Relaxed point defects in Sc3Al5O12 (Ia-3d)

Each is one defect in a periodic cell, named by the atoms that it adds and removes. Nearby atoms may have rearranged, and its site needn't be the most stable one. Unless it was free, the lattice is the bulk crystal's, which may come from another functional.

One Sc vacancy (Al20O48Sc11, net moment 3 μB), relaxed in r2SCAN:
79
Lattice="5.8353 5.8353 -5.8353 5.8353 5.8353 5.8353 5.8353 -5.8353 5.8353" pbc="T T T"
O 7.005 3.394 -3.196
O 9.19 4.602 -2.163
O 5.398 5.081 -1.684
Sc 5.891 2.89 -1.471
O 3.559 3.25 -1.184
O 9.383 8.424 -1.168
O 8.119 2.576 -1.129
O 7.583 6.113 -0.477
O 11.03 4.102 -0.333
Sc 2.862 1.446 -0.028
Al 8.756 1.448 0.028
Sc 8.698 4.389 0.028
Al 5.848 5.829 0.023
Al 11.661 5.849 -0.004
Al 8.756 7.291 0.003
O 5.194 1.733 0.333
O 6.469 4.047 0.341
O 11.041 9.921 0.329
O 1.748 -0.278 0.477
O 7.591 0.306 0.652
O 9.921 6.164 0.652
O 9.394 2.585 1.184
Al 5.832 2.89 1.469
Sc 11.726 2.946 1.471
Al 11.668 8.75 1.462
O 11.233 0.754 1.684
O 5.495 -0.649 1.769
O 11.998 5.206 1.754
O 3.355 1.233 2.163
O 9.093 -1.149 2.269
O 8.425 4.672 2.288
O 6.997 2.266 2.612
O 4.671 3.543 2.597
O 10.502 8.101 2.589
Al 4.345 0 2.918
Sc 7.294 0 2.918
Al 10.243 0 2.918
Al 8.762 2.913 2.931
Al 14.575 2.941 2.911
Al 7.288 5.835 2.918
Sc 10.212 5.835 2.918
Al 13.135 5.835 2.918
Al 14.575 8.73 2.924
Al 8.762 8.757 2.904
O 6.997 -2.266 3.223
O 12.84 2.441 3.196
O 10.502 3.57 3.246
O 8.425 6.999 3.547
O 9.093 1.149 3.566
O 14.293 4.701 3.571
O 5.495 0.649 4.067
O 6.13 5.182 4.052
O 11.998 6.465 4.081
Al 5.832 -2.89 4.366
Sc 5.833 2.911 4.382
Al 11.668 2.921 4.374
O 8.12 3.224 4.682
O 7.591 -0.306 5.183
O 9.921 5.507 5.183
O 15.753 6.156 5.209
O 6.469 -4.047 5.494
O 11.041 1.75 5.506
O 12.303 4.071 5.529
Al 8.756 -1.448 5.808
Sc 8.755 1.465 5.829
Al 8.756 4.379 5.832
Sc 14.59 4.37 5.842
Al 5.848 5.842 5.812
Al 11.661 5.822 5.84
O 6.468 1.764 6.142
O 9.917 -0.321 6.461
O 8.119 -2.576 6.965
O 13.955 2.611 6.989
O 9.383 3.247 7.003
Sc 11.669 2.924 7.288
O 11.966 0.653 7.618
O 8.458 1.135 8.1
Sc 10.212 0 8.753
O 10.506 2.292 9.074
